Relaxed crystal structures

Na2BeH4 (P-3m1), relaxed in r2SCAN:
{"group": "P-3m1", "cell": {"a": 5.142, "c": 6.704}, "sites": [["Na", "1a", 0, 0, 0], ["Na", "1b", 0, 0, 0.5], ["Na", "2d", "1/3", "2/3", 0.8046], ["Be", "2d", "1/3", "2/3", 0.2801], ["H", "2d", "1/3", "2/3", 0.4892], ["H", "6i", 0.1823, 0.8177, 0.2038]]}

Na2Be3H8 (C2), relaxed in r2SCAN:
{"group": "C2", "cell": {"a": 10.539, "b": 6.235, "c": 4.384, "beta": 102.46}, "sites": [["Na", "4c", 0.207, 0.762, 0.8095], ["Be", "2a", 0, 0.366, 0], ["Be", "4c", 0.9409, 0.0168, 0.7291], ["H", "2a", 0, 0.8949, 0], ["H", "2b", 0, 0.9074, 0.5], ["H", "4c", 0.8087, 0.9642, 0.6599], ["H", "4c", 0.9622, 0.2384, 0.7205], ["H", "4c", 0.1142, 0.4777, 0.9776]]}

NaBeH3 (P21), relaxed in r2SCAN:
{"group": "P2_1", "cell": {"a": 4.878, "b": 3.929, "c": 5.956, "beta": 114.16}, "sites": [["Na", "2a", 0.3053, 0.238, 0.7309], ["Be", "2a", 0.8781, 0.6874, 0.8618], ["H", "2a", 0.0827, 0.8208, 0.0972], ["H", "2a", 0.5752, 0.7433, 0.8234], ["H", "2a", 0.966, 0.7549, 0.6687]]}

Na2BeH4 (Fddd), relaxed in r2SCAN:
{"group": "Fddd", "origin": 2, "cell": {"a": 5.666, "b": 11.815, "c": 9.27}, "sites": [["Na", "16g", 0.125, 0.125, 0.4392], ["Be", "8a", 0.125, 0.125, 0.125], ["H", "32h", -0.0242, 0.0575, 0.2184]]}

NaBeH3 (Pna21), relaxed in r2SCAN:
{"group": "Pna2_1", "cell": {"a": 10.591, "b": 4.879, "c": 3.921}, "sites": [["Na", "4a", 0.3595, 0.428, 0.24], ["Be", "4a", 0.4295, 0.947, 0.6857], ["H", "4a", 0.5495, 0.0374, 0.8187], ["H", "4a", 0.4093, 0.6645, 0.7447], ["H", "4a", 0.3288, 0.1304, 0.7495]]}
